Relaxed point defects in ScGa3 (I4/mmm)

Each is one defect in a periodic cell, named by the atoms that it adds and removes. Nearby atoms may have rearranged, and its site needn't be the most stable one. Unless it was free, the lattice is the bulk crystal's, which may come from another functional.

One interstitial H atom (Ga12HSc4), relaxed in r2SCAN with the lattice free:
17
Lattice="3.9789 3.9789 -0.0194 4.0137 -4.0137 0 -10.013 10.0557 -8.7735" pbc="T T T"
Ga -7.961 8.084 -7.064
Sc -5.943 6.089 -6.765
Sc -1.954 6.064 -6.733
Ga -3.951 8.08 -6.411
Ga -2.089 4.059 -4.573
Ga -3.959 5.928 -4.573
Ga 0.136 6.118 -4.454
Ga -1.9 8.154 -4.454
H -0.85 3.154 -3.656
Ga 2.04 2.03 -2.677
Sc 0.034 4.038 -2.162
Sc 0.053 0.043 -2.129
Ga -1.98 2.024 -1.823
Ga 4.162 -1.967 -0.064
Ga 6.044 -0.111 -0.068
Ga 2.056 0.139 -0.064
Ga 3.912 2.02 -0.068
